Relaxed point defects in CuAlTe2 (I-42d)

Each is one defect in a periodic cell, named by the atoms that it adds and removes. Nearby atoms may have rearranged, and its site needn't be the most stable one. Unless it was free, the lattice is the bulk crystal's, which may come from another functional.

One Te vacancy (Al12Cu12Te23, charge +2), relaxed in r2SCAN:
47
Lattice="3.0211 -9.0633 -6.0024 3.0211 9.0633 -6.0024 9.0633 -3.0211 6.0024" pbc="T T T"
Cu 6.031 -3.179 -8.977
Cu 5.667 3.367 -8.646
Al 9.484 -0.513 -8.547
Te 4.387 -4.46 -7.481
Te 7.467 -1.645 -7.474
Te 4.514 1.487 -7.503
Al 6.481 -5.498 -6.495
Cu 9.052 -3.064 -5.995
Al 6.06 0.026 -5.968
Al 5.999 6.007 -6.016
Al 12.115 0.011 -5.931
Te 13.659 -4.606 -4.452
Te 4.48 -1.468 -4.494
Te 10.539 -1.537 -4.511
Te 7.679 1.481 -4.527
Te 4.492 4.478 -4.514
Te 7.62 -4.548 -4.409
Al 6.125 2.996 -3.069
Cu 9.122 -6.11 -2.987
Al 12.067 -3.065 -3.021
Al 6.01 -2.976 -3.002
Cu 3.003 0.044 -3.029
Cu 9.099 -0.03 -2.998
Te 4.549 1.49 -1.558
Te 10.539 -10.571 -1.52
Te 7.581 -7.513 -1.473
Te 4.564 -4.583 -1.486
Te 10.529 -4.57 -1.505
Te 1.539 -1.435 -1.518
Te 7.54 -1.438 -1.518
Te 10.594 1.458 -1.523
Te 7.56 4.571 -1.514
Cu 11.699 5.694 -0.333
Cu 6.07 -6.039 0.015
Cu 12.052 -5.926 0.031
Al 9.023 -3.007 -0.009
Cu 12.093 -0.012 -0.037
Cu 6.08 0.064 -0.043
Al 9.087 3.001 -0.023
Te 4.574 -1.472 1.385
Te 10.633 -7.482 1.491
Te 7.466 -4.489 1.514
Te 10.628 -1.512 1.455
Te 7.514 1.509 1.475
Al 9.06 -0.042 2.928
Al 9.041 -5.999 2.995
Cu 5.969 -2.946 2.987

One Te vacancy (Al12Cu12Te23, charge -2), loosely relaxed in r2SCAN:
47
Lattice="3.0211 -9.0633 -6.0024 3.0211 9.0633 -6.0024 9.0633 -3.0211 6.0024" pbc="T T T"
Al 8.603 0.01 -9.286
Cu 6.036 -2.927 -9.084
Cu 5.725 3.236 -8.765
Te 4.519 -4.416 -7.651
Te 4.496 1.46 -7.471
Te 7.552 -1.672 -7.418
Al 5.594 -6.362 -6.09
Al 11.998 -0.018 -6.102
Al 6.068 -0.096 -5.994
Cu 3.023 3.019 -5.98
Cu 9.013 -3.189 -5.925
Cu 4.507 -8.246 -5.224
Te 7.408 -4.745 -4.613
Te 13.7 -4.413 -4.608
Te 4.446 -1.557 -4.513
Te 10.502 -1.56 -4.517
Te 7.625 1.492 -4.542
Te 4.525 4.551 -4.525
Al 6.058 -3.113 -3.1
Al 12.073 -3.095 -3.053
Cu 8.948 -6.109 -3.045
Cu 3.026 -0.009 -3.006
Cu 9.076 -0.018 -3.009
Al 6.071 3.001 -3.023
Te 7.423 -7.632 -1.629
Te 10.506 -4.626 -1.566
Te 7.525 -1.508 -1.553
Te 4.55 1.493 -1.565
Te 4.552 -4.619 -1.515
Te 10.6 1.478 -1.515
Te 7.587 4.568 -1.513
Te 10.655 -10.591 -1.427
Te 1.544 -1.342 -1.352
Cu 12.076 -6.067 -0.081
Cu 5.993 -0.041 -0.057
Cu 6.125 -6.095 -0.037
Al 3.1 -2.988 0.001
Al 9.059 -3.03 -0.036
Al 9.103 3.048 0.025
Te 10.581 -7.547 1.447
Te 7.471 1.511 1.422
Te 7.524 -4.532 1.511
Te 10.583 -1.512 1.5
Te 4.592 -1.508 1.55
Cu 6.11 -2.97 3.043
Al 8.994 0.05 2.99
Al 9.141 -5.959 3.069

One Al vacancy (Al11Cu12Te24, charge -3), relaxed in r2SCAN:
47
Lattice="3.0211 -9.0633 -6.0024 3.0211 9.0633 -6.0024 9.0633 -3.0211 6.0024" pbc="T T T"
Cu 6.038 -0.008 -11.976
Cu 6.147 -2.98 -8.971
Al 9.014 -0.126 -8.957
Cu 5.951 2.97 -8.961
Te 4.545 -4.47 -7.501
Te 7.48 -1.448 -7.437
Te 4.585 1.462 -7.427
Cu 8.989 -2.973 -6.072
Cu 3.077 2.988 -6.066
Al 6.054 -6.059 -6.005
Al 12.043 0.012 -5.996
Al 6.05 5.995 -6.006
Cu 3.059 -2.968 -5.936
Cu 9.028 2.951 -5.921
Te 4.58 -1.447 -4.578
Te 7.496 1.427 -4.582
Te 4.502 -7.558 -4.483
Te 7.576 -4.518 -4.501
Te 13.625 -4.517 -4.459
Te 10.484 -1.504 -4.525
Te 4.501 4.511 -4.493
Al 5.905 -2.99 -3.057
Al 6.167 2.97 -3.074
Cu 9.059 -6.023 -2.997
Al 12.117 -2.876 -2.953
Cu 3.064 -0.09 -3.039
Cu 9.021 0.082 -3.047
Al 12.092 3.005 -2.998
Cu 9.063 6.037 -3.004
Te 10.573 -10.607 -1.497
Te 7.538 -7.519 -1.528
Te 4.53 -4.627 -1.492
Te 10.593 -4.556 -1.515
Te 1.512 -1.476 -1.487
Te 7.553 -1.493 -1.539
Te 4.541 1.482 -1.536
Te 10.573 1.467 -1.489
Te 7.542 4.596 -1.481
Al 9.064 -3.021 -0.018
Cu 6.064 0.007 -0.041
Al 9.086 3.064 -0.009
Te 10.618 -7.555 1.483
Te 7.517 -4.545 1.497
Te 4.599 -1.515 1.461
Te 10.63 -1.514 1.498
Te 7.52 1.52 1.49
Al 9.09 0.006 3.001

One Al vacancy (Al11Cu12Te24, charge -2, atomic moments summing to 0.7 μB), relaxed in r2SCAN:
47
Lattice="3.0211 -9.0633 -6.0024 3.0211 9.0633 -6.0024 9.0633 -3.0211 6.0024" pbc="T T T"
Cu 6.044 -0.007 -11.989
Cu 6.123 -2.997 -8.986
Al 9.019 -0.096 -8.967
Cu 5.963 2.98 -8.983
Te 4.538 -4.47 -7.498
Te 7.478 -1.482 -7.465
Te 4.59 1.498 -7.449
Cu 9 -2.973 -6.05
Al 6.063 -6.054 -6.011
Al 12.052 0.008 -5.999
Cu 3.063 2.995 -6.045
Al 6.054 6.006 -6.003
Cu 3.057 -2.971 -5.93
Cu 9.026 2.956 -5.927
Te 4.585 -1.444 -4.595
Te 7.5 1.441 -4.583
Te 4.499 -7.552 -4.497
Te 7.576 -4.511 -4.497
Te 13.634 -4.52 -4.476
Te 10.492 -1.498 -4.507
Te 4.509 4.506 -4.49
Al 5.905 -2.98 -3.053
Cu 9.056 -6.024 -3
Al 12.117 -2.919 -2.95
Cu 3.073 -0.096 -3.044
Cu 9.012 0.078 -3.044
Al 6.163 2.965 -3.05
Al 12.095 3.011 -2.991
Te 10.574 -10.613 -1.499
Te 7.539 -7.511 -1.521
Te 4.531 -4.622 -1.493
Te 10.586 -4.569 -1.508
Te 1.521 -1.472 -1.49
Te 7.552 -1.49 -1.534
Te 4.541 1.47 -1.534
Te 10.567 1.459 -1.495
Te 7.546 4.609 -1.481
Al 9.058 -3.024 -0.01
Cu 6.06 0.001 -0.036
Al 9.072 3.054 0.004
Te 10.618 -7.549 1.485
Te 7.512 -4.551 1.501
Te 4.597 -1.511 1.473
Te 10.631 -1.522 1.503
Te 7.512 1.515 1.495
Cu 6.046 -3.027 2.993
Al 9.086 0.006 3.005

One interstitial Te atom (Al12Cu12Te25, charge -2), loosely relaxed in r2SCAN:
49
Lattice="3.0211 -9.0633 -6.0024 3.0211 9.0633 -6.0024 9.0633 -3.0211 6.0024" pbc="T T T"
Cu 6.023 -3.028 -9.063
Al 9.046 0.002 -8.988
Te 4.537 -4.501 -7.566
Te 4.438 1.582 -7.583
Te 7.486 -1.541 -7.535
Al 5.949 0.062 -6.087
Al 6.001 -6.024 -6.013
Cu 8.995 -3.012 -6.037
Al 6.052 5.888 -5.898
Cu 3.244 2.424 -5.483
Te 13.577 -4.612 -4.589
Te 4.523 -1.585 -4.589
Te 10.528 -1.52 -4.578
Te 7.494 1.568 -4.624
Te 4.456 -7.577 -4.516
Te 7.539 -4.491 -4.493
Te 4.495 4.408 -4.407
Te 10.218 -7.331 -4.166
Cu 8.976 -0.008 -3.202
Al 12.05 -3.08 -3.09
Cu 3.001 -6.022 -3.035
Al 6.028 -2.971 -3
Cu 9.086 5.998 -2.973
Al 6.071 2.984 -2.909
Cu 8.818 -5.82 -2.746
Cu 3.462 -0.508 -2.558
Te 10.321 2.027 -2.325
Te 10.624 -10.589 -1.57
Te 7.472 -1.319 -1.574
Te 4.529 -4.584 -1.531
Te 7.436 -7.498 -1.381
Te 10.496 -4.379 -1.441
Te 7.523 4.587 -1.445
Te 1.532 -1.638 -1.341
Te 4.612 1.451 -1.346
Cu 12.077 -5.99 -0.166
Al 9.088 -9.076 -0.067
Al 8.941 2.789 -0.008
Cu 12.037 6.013 -0.027
Cu 6.06 -5.86 0.092
Al 9.278 -2.481 0.072
Cu 6.097 0.06 0.212
Te 9.973 0.384 0.328
Te 7.645 -4.205 1.307
Te 10.698 -7.534 1.364
Te 4.557 -1.557 1.553
Te 10.931 -2.086 2.129
Al 9.222 -5.806 2.68
Al 9.143 0.007 2.775

One interstitial Te atom (Al12Cu12Te25, charge -1, atomic moments summing to 0.6 μB), loosely relaxed in r2SCAN:
49
Lattice="3.0211 -9.0633 -6.0024 3.0211 9.0633 -6.0024 9.0633 -3.0211 6.0024" pbc="T T T"
Cu 6.028 -3.021 -9.048
Al 9.043 0.007 -8.993
Te 4.521 -4.475 -7.562
Te 4.473 1.562 -7.582
Te 7.499 -1.543 -7.531
Al 5.955 0.031 -6.085
Al 5.99 -6.014 -6.011
Cu 8.983 -2.987 -6.011
Al 6.065 5.909 -5.897
Cu 3.359 2.409 -5.461
Te 13.606 -4.579 -4.571
Te 4.504 -1.576 -4.565
Te 10.526 -1.502 -4.56
Te 7.48 1.558 -4.623
Te 4.455 -7.564 -4.512
Te 7.54 -4.495 -4.497
Te 4.517 4.437 -4.391
Te 10.266 -7.373 -4.264
Cu 8.917 -0.043 -3.208
Al 12.048 -3.063 -3.079
Cu 3.013 -6.019 -3.027
Al 6.017 -3 -2.995
Cu 9.089 6.014 -2.965
Al 6.092 3.007 -2.897
Cu 8.862 -5.871 -2.814
Cu 3.429 -0.454 -2.564
Te 10.171 2.05 -2.289
Te 10.627 -10.56 -1.58
Te 7.47 -1.364 -1.557
Te 4.523 -4.591 -1.514
Te 10.51 -4.429 -1.466
Te 7.455 -7.493 -1.411
Te 4.604 1.473 -1.357
Te 7.512 4.639 -1.425
Te 1.52 -1.607 -1.337
Al 9.081 -9.069 -0.066
Cu 12.06 -6.003 -0.119
Al 9.24 -2.603 0.033
Al 8.956 2.883 0.027
Cu 12.034 6.053 -0.034
Cu 6.054 -5.909 0.077
Cu 6.08 0.026 0.16
Te 10.131 0.353 0.208
Te 10.671 -7.539 1.409
Te 7.617 -4.285 1.351
Te 4.566 -1.548 1.554
Te 10.87 -2.036 2.081
Al 9.206 -5.85 2.765
Al 9.149 0.053 2.761

Te in place of one Cu atom (Al12Cu11Te25, charge +3), loosely relaxed in r2SCAN:
48
Lattice="3.0211 -9.0633 -6.0024 3.0211 9.0633 -6.0024 9.0633 -3.0211 6.0024" pbc="T T T"
Cu 6.088 -3.089 -8.945
Al 9.128 -0.07 -8.898
Cu 5.999 3.075 -8.946
Te 4.505 -4.483 -7.473
Te 7.542 -1.578 -7.485
Te 4.537 1.564 -7.498
Al 6.149 -5.965 -6.081
Cu 9.057 -3.032 -5.992
Al 6.054 0.014 -6.002
Cu 9.057 3.011 -5.973
Te 3.035 9.038 -5.98
Al 12.008 0.057 -5.933
Al 6.095 5.944 -5.927
Te 7.623 -4.519 -4.473
Te 4.502 -1.521 -4.536
Te 10.498 -1.525 -4.5
Te 7.614 1.499 -4.503
Te 4.456 4.503 -4.503
Te 4.663 -7.34 -4.298
Te 13.431 -4.776 -4.289
Cu 3.1 0.044 -3.078
Al 12.018 2.951 -3.085
Cu 8.964 6.015 -3.083
Cu 9.064 -6.024 -2.985
Al 6.052 -2.995 -2.996
Cu 9.061 -0.002 -3.001
Al 6.05 3.004 -3.033
Al 11.997 -2.962 -2.911
Te 10.333 -10.426 -1.737
Te 1.76 -1.648 -1.717
Te 7.558 -7.462 -1.489
Te 4.564 -4.59 -1.495
Te 10.54 -4.585 -1.466
Te 7.555 -1.444 -1.502
Te 10.588 1.434 -1.509
Te 4.552 1.455 -1.516
Te 7.513 4.6 -1.526
Al 8.978 2.953 -0.127
Cu 12.078 -6.013 0.002
Al 9.035 -3.009 -0.003
Cu 6.058 0.013 -0.025
Cu 12.084 -0.014 -0.004
Te 10.649 -7.56 1.47
Te 7.486 -4.521 1.5
Te 4.561 -1.468 1.455
Te 10.631 -1.518 1.484
Te 7.465 1.536 1.489
Al 9.127 0.07 2.9

Te in place of one Cu atom (Al12Cu11Te25, charge +1), loosely relaxed in r2SCAN:
48
Lattice="3.0211 -9.0633 -6.0024 3.0211 9.0633 -6.0024 9.0633 -3.0211 6.0024" pbc="T T T"
Cu 5.972 -3.025 -9.003
Al 9.104 -0.083 -8.915
Cu 5.908 3.076 -8.868
Te 4.503 -4.48 -7.484
Te 7.534 -1.602 -7.516
Te 4.474 1.517 -7.465
Al 6.096 -5.982 -6.035
Cu 9.065 -3.003 -5.995
Al 6.08 0.006 -6.031
Cu 9.052 2.985 -5.961
Al 11.963 0.015 -5.884
Al 6.052 5.914 -5.915
Te 4.561 -1.555 -4.586
Te 13.554 -4.553 -4.458
Te 7.653 -4.517 -4.489
Te 7.592 1.495 -4.474
Te 4.425 4.495 -4.459
Te 10.471 -1.542 -4.428
Te 4.654 -7.294 -4.228
Cu 3.194 0.047 -3.173
Cu 8.932 5.988 -3.072
Cu 9.056 -6.066 -2.992
Al 12.037 -3.096 -2.96
Al 6.059 -3.041 -3.003
Cu 9.036 -0.002 -2.953
Al 12.008 2.94 -3.022
Al 6.032 3.007 -2.986
Te 1.866 -1.755 -1.806
Te 10.261 -10.416 -1.701
Te 7.536 -7.502 -1.469
Te 4.556 -4.621 -1.47
Te 10.517 -4.616 -1.451
Te 7.527 -1.478 -1.479
Te 4.529 1.445 -1.5
Te 10.541 1.455 -1.453
Te 7.516 4.575 -1.489
Te 0.584 0.515 -0.55
Cu 12.058 -6.057 0.013
Al 9.03 -3.037 0.014
Cu 6.041 0 -0.01
Cu 12.05 -0.021 0.021
Al 9.03 3.042 0.035
Te 4.532 -1.497 1.446
Te 10.603 -7.587 1.494
Te 7.476 -4.542 1.53
Te 10.591 -1.532 1.515
Te 7.47 1.515 1.476
Al 9.063 0.048 2.967

Cu in place of one Te atom (Al12Cu13Te23, charge -3), loosely relaxed in r2SCAN:
48
Lattice="3.0211 -9.0633 -6.0024 3.0211 9.0633 -6.0024 9.0633 -3.0211 6.0024" pbc="T T T"
Cu 6.094 -3.012 -9.014
Cu 6.474 2.345 -8.971
Te 4.647 -4.518 -7.52
Te 7.599 -1.519 -7.533
Te 4.544 1.478 -7.442
Cu 3.091 -3.163 -5.967
Cu 9.108 -2.988 -6.036
Cu 14.938 -3.006 -6.02
Al 6.067 -0.116 -5.979
Cu 3.037 3.043 -6.018
Al 6.014 -6.313 -5.834
Cu 4.382 -7.666 -4.968
Te 7.671 1.473 -4.558
Te 4.55 4.556 -4.566
Te 13.621 -4.58 -4.535
Te 7.686 -4.52 -4.547
Te 10.61 -1.538 -4.507
Te 4.506 -1.581 -4.441
Al 6.106 3.01 -3.085
Al 5.37 -8.32 -2.983
Cu 9.067 -6.043 -2.98
Al 6.119 -3.116 -2.999
Al 12.116 -3.084 -2.981
Cu 3.056 0.007 -2.982
Cu 9.116 -0.032 -3.006
Te 10.542 -10.646 -1.628
Te 4.641 1.497 -1.589
Te 7.594 4.6 -1.576
Te 7.611 -7.544 -1.471
Te 4.551 -4.634 -1.517
Te 7.582 -1.491 -1.489
Te 1.456 -1.381 -1.478
Te 10.614 1.495 -1.541
Te 10.622 -4.641 -1.441
Al 9.173 -9.063 -0.015
Cu 6.15 -6.023 -0.008
Al 9.099 -3.04 0.007
Al 3.091 -2.921 -0.049
Cu 5.988 -0.068 -0.006
Al 9.031 2.999 -0.018
Te 7.55 -4.51 1.535
Te 10.649 -1.496 1.494
Te 4.3 -1.251 1.53
Te 7.482 1.463 1.486
Te 10.845 -7.799 1.604
Cu 5.896 -2.857 2.823
Al 9.239 -6.082 2.945
Al 9.108 0.037 3.026

Cu in place of one Te atom (Al12Cu13Te23, charge -2, atomic moments summing to 0.4 μB), relaxed in r2SCAN:
48
Lattice="3.0211 -9.0633 -6.0024 3.0211 9.0633 -6.0024 9.0633 -3.0211 6.0024" pbc="T T T"
Cu 6.081 -2.972 -9.049
Al 8.618 0.351 -8.887
Cu 6.941 2.132 -8.531
Te 4.548 -4.44 -7.601
Te 4.62 1.516 -7.498
Te 7.603 -1.657 -7.424
Al 5.72 -6.282 -5.97
Al 6.078 -0.097 -5.99
Cu 3.083 3.036 -6.042
Cu 9.103 -3.127 -5.927
Cu 4.438 -7.735 -4.692
Te 7.542 -4.649 -4.569
Te 13.728 -4.461 -4.587
Te 4.488 -1.563 -4.495
Te 10.578 -1.541 -4.499
Te 7.642 1.487 -4.524
Te 4.536 4.555 -4.539
Al 6.1 -3.099 -3.051
Cu 9.04 -6.061 -3.016
Al 12.151 -3.047 -3.017
Cu 3.057 0.022 -3.05
Cu 9.096 -0.025 -2.999
Al 6.069 3.006 -3.031
Te 10.564 -10.575 -1.598
Te 1.523 -1.441 -1.564
Te 4.525 1.515 -1.557
Te 7.595 -7.537 -1.464
Te 4.564 -4.585 -1.503
Te 10.589 -4.59 -1.528
Te 7.528 -1.464 -1.515
Te 10.619 1.482 -1.539
Te 7.595 4.59 -1.548
Al 9.126 -9.041 0.012
Cu 12.079 -6.097 -0.018
Cu 6.109 -6.038 0.001
Al 9.077 -3.007 -0.044
Al 3.063 -2.948 -0.02
Cu 5.962 -0.004 -0.027
Al 9.104 3.047 -0.018
Te 10.639 -1.482 1.447
Te 7.49 1.523 1.425
Te 10.718 -7.638 1.546
Te 7.516 -4.47 1.506
Te 4.369 -1.296 1.551
Al 9.134 -6.052 2.918
Cu 5.941 -2.885 2.901
Al 9.07 0.066 2.944
Cu 9.088 -2.938 5.842

Cu in place of one Te atom (Al12Cu13Te23, charge -4, atomic moments summing to 0.5 μB), loosely relaxed in r2SCAN:
48
Lattice="3.0211 -9.0633 -6.0024 3.0211 9.0633 -6.0024 9.0633 -3.0211 6.0024" pbc="T T T"
Cu 6.376 -0.147 -11.741
Cu 6.103 -3.05 -8.932
Te 7.642 -1.449 -7.64
Te 4.597 1.526 -7.475
Te 4.642 -4.574 -7.428
Cu 9.032 -2.97 -6.055
Cu 3.106 -3.085 -5.977
Al 6.139 -0.129 -6.049
Cu 3.087 2.992 -5.973
Cu 3.5 -6.83 -5.517
Al 5.895 -6.496 -5.533
Te 7.669 -4.563 -4.538
Te 13.657 -4.615 -4.505
Te 4.566 -1.556 -4.456
Te 10.624 -1.535 -4.532
Te 7.679 1.467 -4.538
Te 4.579 4.51 -4.499
Al 4.681 -8.165 -3.96
Cu 3.307 -6.298 -3.139
Al 6.145 -3.129 -2.999
Al 12.16 -3.043 -2.995
Cu 9.141 -0.043 -3.011
Al 6.096 2.933 -3
Cu 9.058 -6.068 -2.931
Cu 3.126 -0.021 -2.934
Te 7.553 -7.633 -1.58
Te 4.612 -4.676 -1.513
Te 10.65 -4.611 -1.471
Te 1.612 -1.545 -1.472
Te 7.627 -1.513 -1.489
Te 4.615 1.467 -1.451
Te 10.616 1.454 -1.48
Te 7.599 4.55 -1.505
Te 10.685 -10.66 -1.424
Al 9.117 -8.968 -0.058
Cu 6.221 -6.109 -0.029
Al 9.141 -3.047 0.023
Cu 6.037 -0.132 0.03
Al 9.038 2.963 0.044
Al 3.242 -3.037 0.051
Te 7.575 -4.538 1.526
Te 7.503 1.429 1.536
Te 10.721 -7.623 1.578
Te 4.525 -1.464 1.597
Te 10.679 -1.536 1.553
Al 9.158 -6.066 3.002
Cu 6.058 -2.978 2.966
Al 9.128 0.013 3.08

Cu in place of one Al atom (Al11Cu13Te24, charge -2), relaxed in r2SCAN:
48
Lattice="3.0211 -9.0633 -6.0024 3.0211 9.0633 -6.0024 9.0633 -3.0211 6.0024" pbc="T T T"
Cu 6.033 -0.005 -11.979
Cu 6.105 -3.014 -8.988
Al 9.022 -0.079 -8.969
Cu 5.988 2.999 -8.992
Te 4.535 -4.477 -7.502
Te 7.509 -1.519 -7.471
Te 4.57 1.518 -7.466
Al 6.05 -6.052 -6.005
Cu 3.038 -2.998 -5.966
Cu 9.025 -3.001 -6.044
Cu 6.038 -0.003 -5.996
Al 12.047 0.002 -5.996
Cu 3.055 2.995 -6.038
Cu 9.042 2.987 -5.956
Al 6.046 6.008 -6.002
Te 4.493 -7.553 -4.489
Te 7.584 -4.52 -4.501
Te 13.635 -4.532 -4.47
Te 4.511 -1.476 -4.537
Te 10.501 -1.521 -4.511
Te 7.573 1.456 -4.534
Te 4.5 4.502 -4.497
Cu 9.058 -6.029 -2.994
Al 5.957 -2.993 -3.04
Al 12.119 -2.938 -2.964
Cu 3.034 -0.05 -3.011
Cu 9.059 0.04 -3.013
Al 6.125 2.974 -3.05
Al 12.086 3.014 -2.997
Cu 9.062 6.04 -3.003
Te 10.569 -10.612 -1.494
Te 7.537 -7.514 -1.516
Te 4.53 -4.607 -1.501
Te 10.587 -4.564 -1.508
Te 1.505 -1.471 -1.482
Te 7.555 -1.48 -1.524
Te 4.535 1.472 -1.523
Te 10.581 1.467 -1.483
Te 7.55 4.581 -1.49
Al 9.067 -3.019 -0.011
Cu 6.054 0.001 -0.025
Al 9.076 3.044 -0.003
Te 10.606 -7.552 1.484
Te 7.514 -4.534 1.497
Te 4.587 -1.513 1.477
Te 10.628 -1.51 1.502
Te 7.51 1.515 1.496
Al 9.075 0.001 3.003

Cu in place of one Al atom (Al11Cu13Te24, charge -1, atomic moments summing to 0.8 μB), relaxed in r2SCAN:
48
Lattice="3.0211 -9.0633 -6.0024 3.0211 9.0633 -6.0024 9.0633 -3.0211 6.0024" pbc="T T T"
Cu 6.038 -0.005 -11.988
Cu 6.096 -3.02 -8.998
Al 9.028 -0.056 -8.978
Cu 5.994 3.001 -9.003
Te 4.535 -4.473 -7.502
Te 7.491 -1.515 -7.489
Te 4.591 1.517 -7.481
Al 6.051 -6.048 -6.006
Cu 3.034 -3.001 -5.969
Cu 9.014 -2.991 -6.04
Cu 6.04 -0.006 -5.975
Al 12.059 0.002 -6.002
Cu 3.061 2.99 -6.036
Cu 9.047 2.988 -5.966
Al 6.05 6.016 -5.999
Te 4.489 -7.551 -4.498
Te 7.583 -4.512 -4.499
Te 13.644 -4.533 -4.482
Te 4.506 -1.484 -4.538
Te 10.501 -1.511 -4.509
Te 7.576 1.476 -4.535
Te 4.503 4.5 -4.497
Cu 9.057 -6.031 -3.003
Al 5.964 -2.991 -3.021
Al 12.11 -2.964 -2.968
Cu 3.033 -0.049 -3.012
Cu 9.052 0.038 -3.012
Al 6.113 2.976 -3.022
Al 12.091 3.017 -2.993
Te 10.573 -10.619 -1.498
Te 7.542 -7.508 -1.517
Te 4.528 -4.61 -1.498
Te 10.579 -4.575 -1.509
Te 1.511 -1.47 -1.483
Te 7.557 -1.475 -1.517
Te 4.532 1.461 -1.519
Te 10.581 1.458 -1.489
Te 7.55 4.597 -1.488
Al 9.066 -3.024 -0.003
Cu 6.049 -0.005 -0.021
Al 9.068 3.036 0.01
Te 10.612 -7.551 1.487
Te 7.509 -4.538 1.501
Te 4.586 -1.511 1.488
Te 10.632 -1.513 1.5
Te 7.503 1.507 1.497
Cu 6.043 -3.024 2.996
Al 9.074 0.002 3.007

Al in place of one Te atom (Al13Cu12Te23, charge -3), relaxed in r2SCAN:
48
Lattice="3.0211 -9.0633 -6.0024 3.0211 9.0633 -6.0024 9.0633 -3.0211 6.0024" pbc="T T T"
Cu 6.065 -2.989 -8.997
Te 4.592 -4.488 -7.513
Te 7.629 -1.544 -7.53
Te 4.53 1.567 -7.457
Al 6.097 -0.049 -6.053
Cu 3.072 -3.046 -6.013
Cu 9.062 -3.022 -5.985
Cu 3.016 3.034 -5.969
Al 5.795 -6.304 -5.713
Al 4.063 -7.559 -4.483
Te 7.607 -4.561 -4.53
Te 13.651 -4.534 -4.55
Te 4.525 -1.513 -4.5
Te 10.58 -1.513 -4.511
Te 7.634 1.509 -4.537
Te 4.525 4.55 -4.515
Al 5.841 -8.791 -3.296
Cu 3.044 -6.05 -3.014
Cu 9.047 -6.031 -2.969
Al 6.083 -3.082 -3.028
Al 12.139 -3.019 -3.005
Cu 3.077 0.014 -2.987
Cu 9.098 0.005 -3.015
Al 6.046 2.981 -3.004
Te 10.573 -10.642 -1.53
Te 7.564 -7.558 -1.516
Te 4.532 -4.598 -1.516
Te 10.609 -4.571 -1.496
Te 7.567 -1.467 -1.52
Te 1.523 -1.448 -1.51
Te 4.53 1.515 -1.486
Te 10.584 1.494 -1.497
Te 7.567 4.564 -1.511
Al 9.112 -9.034 -0.027
Cu 6.104 -6.052 -0.038
Al 3.088 -2.986 -0.012
Al 9.086 -3.005 -0.011
Cu 0.058 0.012 -0.003
Cu 6.003 -0.029 -0.036
Al 9.029 3.003 0.043
Te 10.63 -7.528 1.528
Te 7.507 -4.502 1.481
Te 4.56 -1.486 1.521
Te 10.61 -1.497 1.529
Te 7.461 1.473 1.506
Al 9.093 -6.009 2.975
Cu 6.025 -3.002 2.978
Al 9.067 0.046 3.053

Al in place of one Cu atom (Al13Cu11Te24, charge +2), loosely relaxed in r2SCAN:
48
Lattice="3.0211 -9.0633 -6.0024 3.0211 9.0633 -6.0024 9.0633 -3.0211 6.0024" pbc="T T T"
Al 6.044 0 -12
Cu 6.086 -3.026 -8.99
Al 9.091 -0.071 -8.95
Cu 5.992 3.042 -9.001
Te 4.525 -4.452 -7.506
Te 7.542 -1.572 -7.474
Te 4.539 1.571 -7.494
Al 6.093 -5.994 -6.077
Cu 9.049 -3.045 -5.985
Al 6.033 0.005 -5.982
Cu 3.024 3.02 -6
Cu 9.053 3.014 -6.014
Al 12.028 0.03 -5.943
Al 6.084 5.988 -5.942
Te 4.514 -7.512 -4.471
Te 13.609 -4.563 -4.473
Te 7.591 -4.542 -4.488
Te 4.466 -1.506 -4.494
Te 10.491 -1.518 -4.499
Te 7.609 1.511 -4.51
Te 4.471 4.519 -4.498
Al 12.011 2.99 -3.056
Cu 9.067 -6.042 -3.007
Al 6.033 -3.011 -3.003
Al 12.044 -2.956 -2.954
Cu 3.03 0.033 -3.007
Cu 9.042 0 -2.999
Al 6.05 3.007 -3.018
Cu 9.055 6.001 -3.01
Te 10.552 -10.587 -1.539
Te 7.556 -7.501 -1.515
Te 4.52 -4.588 -1.517
Te 10.572 -4.586 -1.517
Te 1.539 -1.494 -1.533
Te 7.543 -1.457 -1.505
Te 10.578 1.437 -1.51
Te 4.547 1.452 -1.504
Te 7.534 4.585 -1.505
Al 9.024 2.978 -0.078
Cu 12.083 -6.014 -0.002
Al 9.058 -3.019 -0.03
Cu 6.057 0.003 0.001
Te 10.624 -7.531 1.484
Te 7.489 -4.525 1.471
Te 4.604 -1.507 1.503
Te 10.634 -1.524 1.477
Te 7.506 1.516 1.5
Al 9.138 0.039 2.936

Al in place of one Cu atom (Al13Cu11Te24, charge +1, atomic moments summing to 0.4 μB), relaxed in r2SCAN:
48
Lattice="3.0211 -9.0633 -6.0024 3.0211 9.0633 -6.0024 9.0633 -3.0211 6.0024" pbc="T T T"
Cu 6.101 -3.035 -8.982
Al 9.076 -0.041 -8.999
Cu 6.014 3 -9.022
Te 4.533 -4.456 -7.503
Te 7.563 -1.557 -7.489
Te 4.531 1.574 -7.485
Al 6.048 -6.029 -6.046
Cu 9.053 -3.027 -5.982
Al 6.052 0.009 -6
Al 11.992 0.094 -5.976
Cu 3.012 3.014 -5.98
Cu 9.066 3.013 -5.957
Al 6.152 5.93 -5.983
Te 4.459 -7.588 -4.539
Te 7.582 -4.537 -4.508
Te 4.498 -1.507 -4.521
Te 10.501 -1.499 -4.495
Te 7.605 1.505 -4.483
Te 4.492 4.521 -4.506
Te 13.561 -4.575 -4.382
Cu 3.089 0.055 -3.051
Cu 9.056 -6.02 -3.003
Al 6.036 -3.022 -3
Cu 9.057 0.001 -2.976
Al 6.053 3.024 -3.001
Al 12.088 2.996 -3.011
Cu 9.054 6.041 -2.995
Al 12.024 -2.97 -2.932
Te 10.449 -10.442 -1.563
Te 1.745 -1.606 -1.595
Te 7.501 -7.455 -1.528
Te 4.579 -4.662 -1.529
Te 10.539 -4.572 -1.477
Te 7.539 -1.463 -1.494
Te 4.548 1.47 -1.497
Te 10.584 1.464 -1.486
Te 7.546 4.605 -1.498
Al 12.003 5.907 -0.189
Cu 12.082 -6.019 -0.003
Al 9.03 -3.02 0.018
Cu 6.046 0 -0.001
Al 9.034 3.017 -0.038
Te 10.626 -7.548 1.482
Te 7.501 -4.533 1.543
Te 4.6 -1.519 1.488
Te 10.605 -1.508 1.512
Te 7.48 1.54 1.483
Al 9.082 0.075 2.954
